Relaxed surfaces of SmInO3 (Pnma)

Miller indices refer to the conventional cell with roughly a = 6.0 Å, b = 8.2 Å, c = 5.6 Å. A slab's termination, or an adsorbate's site, needn't be the most stable one. Unless it was free, the lattice is the bulk crystal's, which may come from another functional.

A (121) slab with OH added as an adsorbate (1 H, 12 In, 37 O and 12 Sm atoms, net moment 1 μB), relaxed in r2SCAN with the first 34 atoms held:
62
Lattice="8.113 0 0 -0.454 11.4819 0 0 0 23.6474" pbc="T T F"
O 7.215 9.842 6.578
O 3.972 2.014 6.724
O 7.938 3.704 6.88
O 4.189 7.731 6.86
O 2.124 5.405 7.029
Sm 2.098 3.104 7.419
In 4.249 0.218 7.736
Sm 5.945 3.035 7.651
In 0.143 5.613 7.713
O 1.897 10.799 7.725
In -0.215 11.387 7.657
In 4.005 5.904 7.826
Sm 6.132 8.495 7.837
Sm 2.315 8.583 7.836
O 6.352 0.788 7.927
O 6.112 5.685 8.214
O 0.258 7.632 8.424
O 3.802 3.972 8.731
O 4.426 9.832 8.74
O 1.005 1.616 8.818
O 3.194 7.074 9.435
O 0.525 4.767 9.639
O 7.606 10.428 9.579
O 4.013 0.955 9.749
O 6.321 2.87 9.905
Sm 6.262 0.267 10.253
O 6.099 7.906 10.444
Sm 1.986 0.169 10.484
In 0.227 2.91 10.574
In 4.283 2.91 10.574
In 0 8.651 10.574
In 4.056 8.651 10.574
Sm 6.581 5.651 10.663
O 2.014 9.396 10.704
Sm 2.269 5.573 10.911
O 2.246 3.009 11.265
O 4.52 4.897 11.386
O -0.036 1.014 11.476
O 0.503 6.894 11.629
O 4.9 10.255 11.726
O 7.546 4.157 12.252
O 3.693 7.548 12.429
O 4.711 1.949 12.505
O -0.253 9.644 12.757
O 2.014 11.436 12.882
Sm 2.055 8.979 13.19
In 4.6 0.017 13.339
O 2.189 5.176 13.279
O 6.21 6.583 13.293
Sm 5.777 8.77 13.319
In 0.325 0.225 13.422
In 4.343 5.654 13.386
Sm 2.644 2.921 13.526
In 0.133 5.85 13.564
Sm 6.574 2.855 13.897
O 6.478 0.468 14.139
O 0.738 2.06 14.254
O 3.91 9.65 14.305
O 4.57 3.92 14.47
O 0.543 7.785 14.505
O 7.616 4.61 15.157
H 7.084 5.117 15.777

A (121) slab with OH added as an adsorbate (1 H, 12 In, 37 O and 12 Sm atoms, net moment 1 μB), relaxed in r2SCAN with the first 34 atoms held:
62
Lattice="8.113 0 0 -0.454 11.4819 0 0 0 23.6474" pbc="T T F"
O 7.215 9.842 6.578
O 3.972 2.014 6.724
O 7.938 3.704 6.88
O 4.189 7.731 6.86
O 2.124 5.405 7.029
Sm 2.098 3.104 7.419
In 4.249 0.218 7.736
Sm 5.945 3.035 7.651
In 0.143 5.613 7.713
O 1.897 10.799 7.725
In -0.215 11.387 7.657
In 4.005 5.904 7.826
Sm 6.132 8.495 7.837
Sm 2.315 8.583 7.836
O 6.352 0.788 7.927
O 6.112 5.685 8.214
O 0.258 7.632 8.424
O 3.802 3.972 8.731
O 4.426 9.832 8.74
O 1.005 1.616 8.818
O 3.194 7.074 9.435
O 0.525 4.767 9.639
O 7.606 10.428 9.579
O 4.013 0.955 9.749
O 6.321 2.87 9.905
Sm 6.262 0.267 10.253
O 6.099 7.906 10.444
Sm 1.986 0.169 10.484
In 0.227 2.91 10.574
In 4.283 2.91 10.574
In 0 8.651 10.574
In 4.056 8.651 10.574
Sm 6.581 5.651 10.663
O 2.014 9.396 10.704
Sm 2.313 5.544 10.904
O 2.253 3.008 11.307
O 4.543 4.918 11.383
O 8.064 1.043 11.481
O 0.528 6.867 11.567
O 4.829 10.264 11.739
O 4.816 1.878 12.393
O 7.461 4.193 12.368
O 3.693 7.526 12.417
O -0.213 9.602 12.73
O 1.964 11.441 12.837
Sm 2.046 8.959 13.172
O 2.184 5.154 13.327
In 0.377 0.242 13.411
In 4.398 5.746 13.372
In 0.165 5.89 13.428
O 6.296 6.695 13.442
Sm 5.776 8.931 13.361
In 4.497 0.032 13.486
Sm 2.684 2.877 13.633
Sm 6.401 2.65 13.828
O 6.544 0.158 14.067
O 0.625 2.164 14.244
O 3.831 9.613 14.348
O 4.707 4.043 14.397
O 0.754 7.578 14.591
O 4.023 1.46 15.012
H 3.922 1.074 15.884

A (121) slab with OH added as an adsorbate (1 H, 12 In, 37 O and 12 Sm atoms, net moment 1 μB), relaxed in r2SCAN with the first 34 atoms held:
62
Lattice="8.113 0 0 -0.454 11.4819 0 0 0 23.6474" pbc="T T F"
O 7.215 9.842 6.578
O 3.972 2.014 6.724
O 7.938 3.704 6.88
O 4.189 7.731 6.86
O 2.124 5.405 7.029
Sm 2.098 3.104 7.419
In 4.249 0.218 7.736
Sm 5.945 3.035 7.651
In 0.143 5.613 7.713
O 1.897 10.799 7.725
In -0.215 11.387 7.657
In 4.005 5.904 7.826
Sm 6.132 8.495 7.837
Sm 2.315 8.583 7.836
O 6.352 0.788 7.927
O 6.112 5.685 8.214
O 0.258 7.632 8.424
O 3.802 3.972 8.731
O 4.426 9.832 8.74
O 1.005 1.616 8.818
O 3.194 7.074 9.435
O 0.525 4.767 9.639
O 7.606 10.428 9.579
O 4.013 0.955 9.749
O 6.321 2.87 9.905
Sm 6.262 0.267 10.253
O 6.099 7.906 10.444
Sm 1.986 0.169 10.484
In 0.227 2.91 10.574
In 4.283 2.91 10.574
In 0 8.651 10.574
In 4.056 8.651 10.574
Sm 6.581 5.651 10.663
O 2.014 9.396 10.704
Sm 2.286 5.56 10.874
O 2.246 2.991 11.262
O 4.519 4.906 11.406
O 0.495 6.844 11.548
O 8.052 1.074 11.562
O 4.975 10.206 11.709
O 7.526 4.191 12.319
O 4.753 1.88 12.416
O 3.498 7.557 12.522
O -0.202 9.747 12.451
O 2.523 0.072 12.964
In 4.163 11.349 13.217
O 2.18 5.086 13.276
In 4.3 5.71 13.397
In 0.178 5.867 13.432
O 6.191 6.56 13.363
Sm 1.807 8.952 13.356
In 0.349 0.271 13.542
Sm 2.642 2.837 13.501
Sm 6.438 2.729 13.727
Sm 6.43 8.774 13.754
O 6.385 0.417 14.153
O 0.63 2.217 14.285
O 4.035 9.372 14.254
O 4.595 3.891 14.406
O 0.364 7.627 14.417
O 0.152 10.188 14.966
H 0.192 10.436 15.892

A (121) slab (12 In, 36 O and 12 Sm atoms), relaxed in r2SCAN with the first 34 atoms held:
60
Lattice="8.113 0 0 -0.454 11.4819 0 0 0 23.6474" pbc="T T F"
O 7.215 9.842 6.578
O 3.972 2.014 6.724
O 7.938 3.704 6.88
O 4.189 7.731 6.86
O 2.124 5.405 7.029
Sm 2.098 3.104 7.419
In 4.249 0.218 7.736
Sm 5.945 3.035 7.651
In 0.143 5.613 7.713
O 1.897 10.799 7.725
In -0.215 11.387 7.657
In 4.005 5.904 7.826
Sm 6.132 8.495 7.837
Sm 2.315 8.583 7.836
O 6.352 0.788 7.927
O 6.112 5.685 8.214
O 0.258 7.632 8.424
O 3.802 3.972 8.731
O 4.426 9.832 8.74
O 1.005 1.616 8.818
O 3.194 7.074 9.435
O 0.525 4.767 9.639
O 7.606 10.428 9.579
O 4.013 0.955 9.749
O 6.321 2.87 9.905
Sm 6.262 0.267 10.253
O 6.099 7.906 10.444
Sm 1.986 0.169 10.484
In 0.227 2.91 10.574
In 4.283 2.91 10.574
In 0 8.651 10.574
In 4.056 8.651 10.574
Sm 6.581 5.651 10.663
O 2.014 9.396 10.704
Sm 2.306 5.557 10.895
O 2.247 2.945 11.244
O 4.552 4.863 11.398
O 8.042 1.053 11.508
O 0.506 6.872 11.568
O 4.923 10.226 11.713
O 7.563 4.203 12.33
O 4.769 1.844 12.416
O 3.68 7.463 12.402
O -0.254 9.669 12.724
O 2.458 0.133 12.938
O 2.217 5.029 13.224
Sm 5.803 8.716 13.309
Sm 1.984 8.804 13.311
In 4.111 11.395 13.323
In 0.313 0.206 13.434
In 4.319 5.601 13.412
O 6.216 6.499 13.419
Sm 2.623 2.782 13.496
In 0.216 5.912 13.489
Sm 6.47 2.714 13.728
O 6.445 0.412 14.122
O 0.63 2.115 14.268
O 3.93 9.565 14.286
O 4.597 3.803 14.423
O 0.89 7.461 14.566

A (121) slab (16 In, 48 O and 16 Sm atoms), relaxed in r2SCAN:
80
Lattice="8.0979 0 0 -0.4365 11.4734 0 0 0 26.5145" pbc="T T F"
O 7.187 9.931 7.782
O 3.969 2.063 7.998
O 7.948 3.688 8.09
O 2.154 5.394 8.199
O 4.142 7.806 8.154
Sm 2.098 3.137 8.707
Sm 5.938 3.087 8.893
In 0.173 5.615 8.876
In -0.248 11.441 8.909
In 4.25 0.274 9.014
Sm 6.124 8.55 9.032
In 3.983 5.941 9.053
O 1.893 10.872 9.064
O 6.329 0.847 9.236
Sm 2.296 8.641 9.203
O 6.097 5.618 9.344
O 0.239 7.621 9.589
O 4.463 9.897 10.038
O 0.983 1.649 10.099
O 3.767 4.04 10.06
O 3.21 7.045 10.715
O 0.598 4.748 10.799
O 7.546 10.408 10.791
O 4.003 1.015 11.034
O 6.307 3.011 11.153
O 6.075 7.819 11.491
Sm 1.981 0.102 11.629
Sm 6.209 0.243 11.574
Sm 6.552 5.559 11.749
In 0.265 2.895 11.806
In -0.062 8.589 11.768
In 4.133 8.651 11.826
O 1.999 9.3 11.761
In 4.277 2.963 11.878
Sm 2.313 5.54 12.155
O 2.254 3.091 12.592
O 7.994 1.059 12.804
O 4.565 4.958 12.766
O 0.506 6.824 12.815
O 4.803 10.269 13.068
O 7.562 4.205 13.446
O 4.808 1.941 13.711
O 3.762 7.65 13.699
O -0.298 9.517 13.748
O 2.013 11.383 13.922
Sm 1.954 8.934 14.359
In 0.426 0.038 14.637
In 4.439 0.106 14.708
In 0.134 5.823 14.689
In 4.329 5.885 14.746
O 2.268 5.174 14.754
Sm 5.813 8.915 14.765
Sm 6.593 2.757 14.941
Sm 2.722 2.899 14.885
O 6.29 6.656 15.023
O 6.058 11.463 15.361
O 0.701 1.985 15.481
O 4.819 4.066 15.723
O 3.669 9.726 15.716
O 1.057 7.429 15.8
O 3.72 1.352 16.415
O 7.902 4.577 16.476
O 0.5 10.434 16.455
O 4.028 6.854 16.925
O 6.268 8.856 17.171
O 6.473 2.154 17.278
Sm 1.971 5.833 17.311
In 0.453 2.727 17.5
O 2.374 3.603 17.45
Sm 6.241 5.924 17.483
In 0.284 8.533 17.461
In 4.515 3.033 17.606
In 4.095 8.859 17.638
Sm 6.428 11.387 17.622
Sm 2.169 11.338 17.807
O 2.113 9.08 18.315
O 0.125 6.668 18.361
O 4.417 10.786 18.424
O 0.734 0.938 18.517
O 5.178 4.543 18.733

A (100) slab (8 In, 24 O and 8 Sm atoms), relaxed in r2SCAN:
40
Lattice="5.5696 0 0 0 8.1396 0 0 0 26.555" pbc="T T F"
O 0.844 4.226 8.029
O 0.844 7.983 8.029
O 3.509 6.105 8.454
Sm 0.146 2.035 8.639
In 2.722 4.206 8.927
In 2.722 8.004 8.927
O 2.325 2.035 9.053
Sm 0.084 6.105 9.078
O 4.449 0.57 9.987
O 4.449 3.5 9.987
O 1.795 4.606 10.78
O 1.795 7.603 10.78
Sm 2.957 2.035 11.39
O 4.824 6.105 11.382
In 5.563 4.113 11.774
In 5.563 8.096 11.774
O 0.708 2.035 11.984
Sm 2.686 6.105 12.276
O 3.863 0.548 12.946
O 3.863 3.522 12.946
O 1.078 4.618 13.609
O 1.078 7.592 13.609
Sm 5.471 2.035 14.279
O 3.493 6.105 14.571
In 2.778 0.043 14.781
In 2.778 4.026 14.781
O 2.04 2.035 15.172
Sm 0.172 6.105 15.165
O 4.58 0.536 15.775
O 4.58 3.533 15.775
O 1.664 4.639 16.568
O 1.664 7.57 16.568
Sm 2.868 2.035 17.477
O 5.11 6.105 17.502
In 5.507 0.136 17.628
In 5.507 3.934 17.628
Sm 2.931 6.105 17.916
O 0.724 2.035 18.101
O 3.629 0.157 18.526
O 3.629 3.913 18.526

A (001) slab (8 In, 24 O and 8 Sm atoms), relaxed in r2SCAN:
40
Lattice="5.8784 0 0 0 8.1396 0 0 0 27.9218" pbc="T T F"
O 2.404 6.105 8.933
O 4.931 0.076 8.954
O 4.931 3.993 8.954
Sm 0.173 6.105 9.371
Sm 0.033 2.035 9.648
O 2.361 2.035 9.83
In 3.003 4.154 9.752
In 3.003 8.056 9.752
O 1.09 4.599 10.87
O 1.09 7.61 10.87
O 3.733 4.424 11.695
O 3.733 7.785 11.695
O 5.34 2.035 11.759
In 5.67 4.092 12.524
Sm 2.364 6.105 12.463
In 5.67 8.118 12.524
Sm 3.123 2.035 12.723
O 0.129 6.105 13.266
O 1.519 0.63 13.679
O 1.519 3.44 13.679
O 4.459 0.63 14.243
O 4.459 3.44 14.243
O 3.068 6.105 14.655
Sm 0.184 2.035 15.199
In 2.731 4.092 15.398
In 2.731 8.118 15.398
Sm 5.303 6.105 15.459
O 2.401 2.035 16.163
O 0.794 4.424 16.226
O 0.794 7.785 16.226
O 4.029 4.599 17.052
O 4.029 7.61 17.052
O 5.3 2.035 18.092
In 0.064 4.154 18.17
In 0.064 8.056 18.17
Sm 2.972 2.035 18.273
Sm 3.113 6.105 18.551
O 1.992 0.076 18.968
O 1.992 3.993 18.968
O 5.343 6.105 18.988

A (120) slab (16 In, 48 O and 16 Sm atoms), relaxed in r2SCAN:
80
Lattice="5.5696 0 0 0 14.2995 0 0 0 28.3046" pbc="T T F"
O 3.759 12.808 7.759
O 1.528 5.948 8.079
O 4.771 3.522 8.227
O 4.153 8.877 8.198
Sm 2.864 10.837 8.19
In 2.856 0.156 8.442
In 2.913 7.338 8.522
O 0.723 11.076 8.546
Sm 2.728 3.984 8.606
O 1.858 1.857 8.819
O 4.479 0.634 9.653
In 5.557 2.454 9.794
O 3.661 5.842 9.835
O 1.607 8.358 9.805
Sm 5.414 12.834 9.814
In 5.487 9.622 9.875
Sm 0.291 6.262 10.078
O 3.807 10.963 10.193
O 2.007 13.481 10.168
O 1.153 4.238 10.549
O 3.878 3.135 11.109
O 4.743 8.18 11.317
Sm 2.899 1.061 11.51
O 1.027 10.781 11.462
In 2.837 4.917 11.686
In 2.735 12.073 11.71
O 0.72 1.624 11.769
Sm 2.591 8.811 11.905
O 4.576 13.156 11.934
O 1.667 6.698 12.169
O 4.479 5.533 12.852
Sm 5.474 3.425 13.049
O 1.806 13.352 13.114
O 3.454 10.603 13.155
In 0.027 0.193 13.289
In 5.485 7.355 13.251
O 3.89 1.444 13.542
O 2.069 4.025 13.508
Sm 0.04 11.247 13.505
O 0.957 9.129 13.925
O 3.741 7.987 14.379
O 1.105 1.372 14.762
Sm 2.824 5.869 14.799
O 4.854 13.09 14.796
In 2.812 2.623 15.016
O 0.669 6.512 15.149
In 2.7 9.761 15.054
O 4.591 3.763 15.191
Sm 2.689 13.69 15.255
O 1.694 11.583 15.453
O 4.452 10.418 16.135
O 1.791 3.959 16.371
Sm 5.375 8.304 16.4
O 3.504 1.192 16.536
In 5.52 5.042 16.595
In 0.052 12.199 16.619
Sm 0.115 1.755 16.794
O 3.812 6.335 16.842
O 1.958 8.936 16.987
O 1.093 13.981 17.195
O 3.937 12.877 17.755
O 4.792 3.635 18.137
O 1.022 6.153 18.112
Sm 3.076 10.854 18.227
In 2.702 7.494 18.43
In 2.773 0.362 18.511
Sm 2.629 4.282 18.491
O 4.392 8.757 18.5
O 0.876 11.273 18.47
O 1.695 2.182 18.651
O 4.643 0.959 19.486
Sm 5.513 13.132 19.699
O 3.508 6.04 19.759
In 0.129 9.778 19.783
In 0.071 2.66 19.863
Sm 0.079 6.279 20.115
O 1.368 8.238 20.107
O 1.987 13.594 20.078
O 4.312 11.167 20.225
O 0.974 4.308 20.545

A (121) slab (24 In, 72 O and 24 Sm atoms), relaxed in r2SCAN with the first 42 atoms held:
120
Lattice="8.0979 0 0 -0.4365 11.4734 0 0 0 32.251" pbc="T T F"
O 4.801 10.313 13.048
O 7.565 4.161 13.467
O 4.844 1.904 13.641
O 3.691 7.624 13.659
O -0.254 9.565 13.801
O 2.448 0.01 13.967
Sm 1.945 8.922 14.448
O 2.256 5.088 14.63
Sm 5.83 8.801 14.571
In 0.436 0.076 14.691
In 4.485 0.076 14.691
In 0.218 5.812 14.691
In 4.267 5.812 14.691
Sm 2.704 2.824 14.812
O 6.279 6.537 14.753
Sm 6.59 2.702 14.935
O 6.523 0.142 15.416
O 0.691 2.059 15.582
O 4.844 4.001 15.724
O 3.691 9.72 15.741
O 0.97 7.464 15.916
O 3.734 1.311 16.335
O -0.14 4.775 16.527
O 0.576 10.528 16.51
O 4.013 6.716 16.669
O 6.279 8.634 16.835
Sm 6.212 6.073 17.316
Sm 1.999 5.951 17.439
O 6.523 2.238 17.498
In 0.436 2.963 17.56
In 4.485 2.963 17.56
O 2.448 3.688 17.621
In 0.218 8.7 17.56
In 4.267 8.7 17.56
Sm 6.535 11.448 17.68
Sm 2.323 11.326 17.803
O 2.256 8.766 18.284
O 4.521 10.683 18.45
O 1.013 1.151 18.592
O -0.14 6.871 18.61
O 5.237 4.615 18.784
O 7.565 9.935 19.203
O 7.192 9.897 7.815
O 3.952 2.084 7.984
O 7.92 3.731 8.101
O 4.14 7.815 8.138
O 2.118 5.431 8.23
Sm 2.077 3.154 8.689
Sm 5.922 3.101 8.891
In 0.141 5.645 8.923
In -0.254 11.437 8.916
In 4.236 0.285 8.991
O 1.883 10.883 9.011
In 3.973 5.959 9.051
Sm 6.107 8.549 9.071
O 6.317 0.856 9.203
Sm 2.286 8.661 9.17
O 6.084 5.692 9.413
O 0.232 7.653 9.657
O 3.748 4.053 10.032
O 4.442 9.9 10.023
O 0.965 1.667 10.09
O 3.201 7.08 10.699
O 0.555 4.782 10.838
O 7.546 10.454 10.823
O 3.99 1.019 10.997
O 6.297 2.981 11.135
Sm 6.204 0.304 11.569
O 6.074 7.886 11.648
Sm 1.972 0.162 11.668
In 0.24 2.912 11.805
In 4.272 2.961 11.84
In -0.028 8.63 11.781
In 4.079 8.693 11.818
O 1.998 9.368 11.771
Sm 6.55 5.615 11.857
Sm 2.313 5.554 12.121
O 2.25 3.017 12.543
O 4.538 4.927 12.722
O 7.977 1.096 12.855
O 0.557 6.872 12.851
O 4.146 1.903 19.4
O 4.825 7.679 19.396
O 0.166 3.848 19.529
O 2.454 5.758 19.708
Sm 2.39 3.221 20.131
In 0.624 0.082 20.433
Sm 6.251 3.161 20.394
In 0.432 5.815 20.411
In 4.464 5.864 20.446
In 4.732 0.145 20.471
O 2.269 10.881 20.48
O 6.727 0.889 20.603
Sm 2.732 8.614 20.583
Sm 6.598 8.472 20.682
O 6.504 5.794 21.116
O 0.713 7.757 21.254
O 4.148 3.993 21.413
O 4.819 9.795 21.428
O 1.503 1.695 21.552
O 0.956 4.722 22.219
O 3.739 7.108 22.161
O -0.175 10.349 22.228
O 4.472 1.123 22.594
O 6.717 3.083 22.838
O 6.484 7.92 23.048
Sm 2.418 0.114 23.081
Sm 6.695 0.227 23.18
In 0.73 2.816 23.2
O 2.385 9.366 23.24
In 4.563 3.131 23.328
In 0.467 8.49 23.26
In 4.521 8.811 23.335
Sm 6.88 5.675 23.36
Sm 2.627 5.622 23.562
O 2.585 3.344 24.021
O 0.564 0.96 24.113
O 4.882 5.045 24.15
O 0.752 6.691 24.267
O 5.173 10.352 24.436
